Relaxed surfaces of LiAs2GaSi4Ge (P3m1)

Miller indices refer to the conventional cell with roughly a = 3.8 Å, c = 14.2 Å. A slab's termination, or an adsorbate's site, needn't be the most stable one. Unless it was free, the lattice is the bulk crystal's, which may come from another functional.

A (0001) slab (2 As, 1 Ga, 1 Ge, 1 Li and 4 Si atoms), relaxed in r2SCAN+rVV10 with the first 3 atoms held:
9
Lattice="3.8434 0 0 -1.9217 3.3285 0 0 0 26.3034" pbc="T T F"
Si 1.922 1.109 11.853
Si 0 0 12.629
Si 0 0 14.993
Li 0 0 7.24
As 0 2.219 8.364
Ga 1.922 1.109 9.46
Si 0 2.219 15.767
Ge 0 2.219 18.16
As 1.922 1.109 19.257

A (01-16) slab (12 As, 6 Ga, 6 Ge, 6 Li and 24 Si atoms), relaxed in r2SCAN+rVV10 with the first 33 atoms held:
54
Lattice="3.8434 0 0 0 24.7247 0 0 0 30.4904" pbc="T T F"
As 1.922 17.193 12.917
Ga 1.922 0.641 13.011
Si 0 4.753 13.023
Si 1.922 6.106 13.051
Si 0 10.188 13.104
Si 1.922 11.538 13.137
Ge 0 15.635 13.169
As 0 23.859 13.193
Li 1.922 22.153 13.649
As 0 19.881 14.879
Ga 0 3.33 14.973
Si 1.922 7.441 14.986
Si 0 8.795 15.013
Si 1.922 12.877 15.066
Si 0 14.226 15.099
Ge 1.922 18.324 15.131
As 1.922 1.823 15.156
Li 0 0.117 15.611
As 1.922 22.57 16.842
Ga 1.922 6.018 16.935
Si 0 10.13 16.948
Si 1.922 11.483 16.976
Si 0 15.565 17.028
As 0 4.511 17.118
Si 1.922 16.915 17.062
Ge 0 21.012 17.093
Li 1.922 2.805 17.573
Ga 0 8.707 18.898
Si 1.922 12.818 18.91
Si 0 14.172 18.938
Si 1.922 18.254 18.991
Si 0 19.603 19.024
As 1.922 7.2 19.08
As 0 9.143 7.27
Ge 1.922 7.843 7.997
Si 0 4.607 8.813
As 1.922 11.949 9.052
Si 1.922 5.891 9.26
Ge 0 10.448 9.39
Si 0 3.567 10.906
As 0 14.539 10.983
Si 1.922 7.507 11.066
Si 0 8.859 11.182
Ge 1.922 13.021 11.258
Si 1.922 2.445 11.492
Li 0 5.601 19.36
Si 0 15.638 20.783
Ga 1.922 11.452 20.891
Si 1.922 16.919 20.907
As 0 9.898 21.121
Li 1.922 8.309 21.328
Ga 0 13.93 22.412
As 1.922 12.679 23.187
Li 0 11.032 23.363

A (10-11) slab (8 As, 4 Ga, 4 Ge, 4 Li and 16 Si atoms), relaxed in r2SCAN+rVV10 with the first 13 atoms held:
36
Lattice="3.8434 0 0 1.9217 14.9516 0 0 0 26.8282" pbc="T T F"
Si 1.922 4.91 11.529
As 3.843 0.544 11.67
As 3.843 11.635 11.927
Si 1.922 7.215 12.056
Ga 1.922 1.307 12.983
Si 3.843 7.718 13.308
Si 1.922 3.661 13.52
Li 1.922 13.663 13.528
Ge 3.843 10.048 13.84
Si 3.843 4.169 14.774
As 3.843 14.755 14.915
As 1.922 10.894 15.172
Si 3.843 6.474 15.301
Li 3.843 0.796 7.296
Ge 3.843 10.279 7.295
Si 1.922 4.581 7.523
As 1.922 2.2 8.166
Si 3.843 5.712 8.281
As 1.922 11.641 8.304
Si 3.843 8.118 8.749
Ga 3.843 2.206 9.811
Si 1.922 8.385 10.076
Si 3.843 4.506 10.323
Ge 1.922 10.747 10.557
Li 3.843 13.967 10.7
Ga 3.843 0.713 16.214
Si 1.922 6.914 16.49
Si 3.843 3.063 16.771
Ge 1.922 9.198 17.061
Li 3.843 13.349 17.119
Si 1.922 3.544 18.054
Si 1.922 5.891 18.612
As 3.843 9.369 18.633
As 1.922 14.655 18.623
Ga 1.922 1.207 18.853
Si 3.843 7.011 19.364
